Relaxed surfaces of CoTe3 (Im-3)

Miller indices refer to the conventional cell with roughly a = 9.3 Å. A slab's termination, or an adsorbate's site, needn't be the most stable one. Unless it was free, the lattice is the bulk crystal's, which may come from another functional.

A (100) slab (12 Co and 36 Te atoms, net moment 15.6 μB), relaxed in r2SCAN+rVV10:
48
Lattice="9.4238 0 0 0 9.4238 0 0 0 28.3957" pbc="T T F"
Te 5.904 1.422 7.408
Te 5.904 8.002 7.408
Te 0.001 3.278 8.458
Te 3.246 4.712 8.548
Te 0.001 6.146 8.458
Te 6.134 4.712 8.555
Co 7.1 2.417 9.55
Co 2.27 2.541 9.597
Co 2.27 6.883 9.597
Co 7.1 7.007 9.55
Te 1.397 0 9.755
Te 8.073 0 10.122
Te 4.654 1.628 10.079
Te 4.654 7.796 10.079
Te 7.645 3.328 11.836
Te 7.645 6.095 11.836
Te 1.632 3.316 11.905
Te 1.632 6.108 11.905
Te 4.636 1.491 13.22
Te 4.636 7.933 13.22
Te 8.051 0 13.397
Te 1.37 0 13.464
Co 2.356 2.356 14.198
Co 7.068 2.356 14.198
Co 2.356 7.068 14.198
Co 7.068 7.068 14.198
Te 3.342 4.712 14.931
Te 6.084 4.712 14.999
Te 0.076 3.221 15.176
Te 0.076 6.203 15.176
Te 3.08 1.396 16.49
Te 3.08 8.027 16.49
Te 6.491 1.383 16.56
Te 6.491 8.04 16.56
Te 0.058 3.084 18.317
Te 6.062 4.712 18.274
Te 0.058 6.34 18.317
Te 3.315 4.712 18.641
Co 2.442 2.171 18.799
Co 7.036 2.295 18.845
Co 7.036 7.129 18.845
Co 2.442 7.253 18.799
Te 1.466 0 19.847
Te 8.001 0 19.841
Te 4.711 1.434 19.937
Te 4.711 7.99 19.937
Te 8.232 3.29 20.988
Te 8.232 6.133 20.988

A (100) slab (12 Co and 36 Te atoms, net moment 15.3 μB), relaxed in r2SCAN+rVV10 with the first 16 atoms held:
48
Lattice="9.4238 0 0 0 9.4238 0 0 0 27.0266" pbc="T T F"
Te 1.661 3.343 11.842
Te 7.763 3.343 11.842
Te 1.661 6.081 11.842
Te 7.763 6.081 11.842
Te 4.712 1.661 13.211
Te 4.712 7.763 13.211
Te 1.369 0 13.503
Te 8.055 0 13.503
Co 2.356 2.356 14.198
Co 7.068 2.356 14.198
Co 2.356 7.068 14.198
Co 7.068 7.068 14.198
Te 3.343 4.712 14.893
Te 6.081 4.712 14.893
Te 0 3.051 15.185
Te 0 6.373 15.185
Te 3.019 1.358 7.267
Te 6.404 1.358 7.267
Te 3.019 8.066 7.267
Te 6.404 8.066 7.267
Te 0 3.276 8.467
Te 0 6.148 8.467
Te 3.287 4.712 8.563
Te 6.137 4.712 8.563
Co 2.339 2.407 9.574
Co 7.085 2.407 9.574
Co 2.339 7.017 9.574
Co 7.085 7.017 9.574
Te 1.372 0 10.19
Te 8.051 0 10.19
Te 4.712 1.706 10.462
Te 4.712 7.718 10.462
Te 3.118 1.399 16.444
Te 6.305 1.399 16.444
Te 3.118 8.025 16.444
Te 6.305 8.025 16.444
Te 0 2.936 17.976
Te 0 6.488 17.976
Te 3.313 4.712 18.529
Te 6.111 4.712 18.529
Co 2.431 2.148 18.706
Co 6.993 2.148 18.706
Co 2.431 7.276 18.706
Co 6.993 7.276 18.706
Te 1.43 0 19.827
Te 7.994 0 19.827
Te 4.712 1.431 19.846
Te 4.712 7.993 19.846

A (110) slab (8 Co and 24 Te atoms, net moment 9.4 μB), relaxed in r2SCAN+rVV10 with the first 11 atoms held:
32
Lattice="8.1613 0 0 -2.7204 7.6945 0 0 0 26.6191" pbc="T T F"
Co 4.081 0 11.636
Co -1.36 3.847 11.636
Te 1.749 0.797 12.604
Te 5.272 5.779 12.604
Te 5.272 2.043 12.826
Te 0.168 3.975 13.794
Te 1.749 6.211 13.794
Te 3.691 3.161 14.762
Co 1.36 1.924 14.968
Co 4.081 5.771 14.968
Te 7.19 0.687 15.174
Te -0.582 2.09 7.079
Te 3.276 7.547 7.079
Te 1.877 4.443 8.259
Te -1.618 6.915 8.278
Co 1.414 1.822 8.588
Co 4.195 5.754 8.588
Te 3.765 1.402 9.376
Te 5.374 3.677 9.376
Te 0.1 5.7 10.258
Te 0.14 1.939 10.726
Te 3.659 6.916 10.726
Te -1.817 5.316 16.124
Te -0.177 7.636 16.124
Te 1.1 3.243 17.335
Te 2.75 5.576 17.335
Te 5.877 1.615 17.365
Co -1.222 3.895 18.088
Co 1.362 7.548 18.088
Te -0.243 5.943 19.357
Te 3.371 1.694 19.676
Te 4.967 3.952 19.676

A (301) slab (16 Co and 48 Te atoms, net moment 18.8 μB), relaxed in r2SCAN+rVV10 with the first 19 atoms held:
64
Lattice="9.4238 0 0 4.7119 14.9003 0 0 0 27.3296" pbc="T T F"
Te 4.712 9.459 11.543
Co 2.356 0 12.316
Co 7.068 0 12.316
Te 4.712 5.442 13.09
Te 7.763 10.621 13.374
Te 11.085 10.621 13.374
Te 9.424 0.347 13.472
Te 3.343 2.015 13.721
Te 6.081 2.015 13.721
Co 2.356 4.47 13.807
Co 7.068 4.47 13.807
Te 8.055 6.925 13.892
Te 10.793 6.925 13.892
Te 4.712 8.593 14.141
Te 7.763 13.219 14.239
Te 11.085 13.219 14.239
Te 9.424 3.499 14.523
Co 7.068 8.94 15.297
Co 11.78 8.94 15.297
Te 9.424 2.88 7.301
Te 6.076 14.492 7.594
Te 12.771 14.492 7.594
Te 3.272 4.197 7.711
Te 6.151 4.197 7.711
Co 2.297 1.883 8.143
Co 7.127 1.883 8.143
Te 9.424 5.579 8.17
Te 4.712 0.774 8.37
Co 2.284 5.819 9.488
Co 7.14 5.819 9.488
Te 9.424 11.574 10.093
Te 4.712 6.242 10.418
Te 8.014 8.122 10.414
Te 10.834 8.122 10.414
Te 1.643 1.732 10.517
Te 7.781 1.732 10.517
Te 6.095 12.918 10.74
Te 12.753 12.918 10.74
Co 7.141 10.538 10.97
Co 11.707 10.538 10.97
Te 9.424 14.354 10.984
Te 1.591 4.348 11.389
Te 7.832 4.348 11.389
Te 4.712 14.278 16.093
Te 3.27 4.475 16.349
Te 6.154 4.475 16.349
Te 9.424 9.38 16.578
Te 3.302 0.729 16.655
Te 6.122 0.729 16.655
Co 7.089 13.293 16.655
Co 11.758 13.293 16.655
Te 6.159 10.9 16.918
Te 12.689 10.9 16.918
Te 9.424 2.872 17.209
Te 3.343 7.635 17.312
Te 6.081 7.635 17.312
Te 9.424 12.14 17.435
Co 2.52 2.685 17.974
Co 6.904 2.685 17.974
Te 6.486 13.556 19.16
Te 12.362 13.556 19.16
Te 4.712 3.121 19.302
Te 1.694 1.264 19.939
Te 7.73 1.264 19.939

A (310) slab (16 Co and 48 Te atoms, net moment 18.6 μB), relaxed in r2SCAN+rVV10 with the first 24 atoms held:
64
Lattice="9.4238 0 0 -4.7119 14.9003 0 0 0 27.677" pbc="T T F"
Te 0 6.677 11.607
Te 4.712 11.586 11.778
Co -2.356 10.43 12.125
Co 2.356 10.43 12.125
Te 0 9.274 12.473
Te 4.712 14.184 12.644
Te 3.343 5.875 13.09
Te 6.081 5.875 13.09
Te 1.661 2.547 13.424
Te 7.763 2.547 13.424
Co 2.356 0 13.615
Co 7.068 0 13.615
Te -1.661 12.353 13.807
Te 1.661 12.353 13.807
Te 3.343 9.026 14.141
Te 6.081 9.026 14.141
Te 4.712 0.716 14.587
Te 0 5.626 14.758
Co 2.356 4.47 15.105
Co 7.068 4.47 15.105
Te 4.712 3.314 15.453
Te 0 8.224 15.624
Te -3.343 14.815 16.07
Te 3.343 14.815 16.07
Te 1.364 2.664 7.407
Te 8.06 2.664 7.407
Te -1.36 6.009 8.317
Te 1.36 6.009 8.317
Te 4.712 2.537 8.697
Co 2.295 1.616 9.505
Co 7.129 1.616 9.505
Te 4.712 5.325 9.459
Te 0 0.362 9.829
Te -1.357 11.683 10.11
Te 1.357 11.683 10.11
Te 3.27 8.498 10.356
Te 6.154 8.498 10.356
Co 2.436 5.99 10.724
Co 6.988 5.99 10.724
Te 1.678 3.568 10.896
Te 7.746 3.568 10.896
Te 3.31 0.02 11.149
Te 6.114 0.02 11.149
Co -2.549 8.906 16.473
Co 2.549 8.906 16.473
Te -1.794 11.407 16.472
Te 1.794 11.407 16.472
Te 3.285 6.397 16.809
Te 6.139 6.397 16.809
Te 1.422 3.022 17.076
Te 8.002 3.022 17.076
Te 4.712 9.448 17.875
Co -2.567 13.392 17.96
Co 2.567 13.392 17.96
Te 0 14.176 17.965
Te 4.712 12.132 18.748
Te 4.712 1.88 18.858
Co 2.256 2.644 19.375
Co 7.167 2.644 19.375
Te 1.443 0.285 19.751
Te 7.98 0.285 19.751
Te 3.339 4.841 20.018
Te 6.085 4.841 20.018
Te 0 3.668 20.21
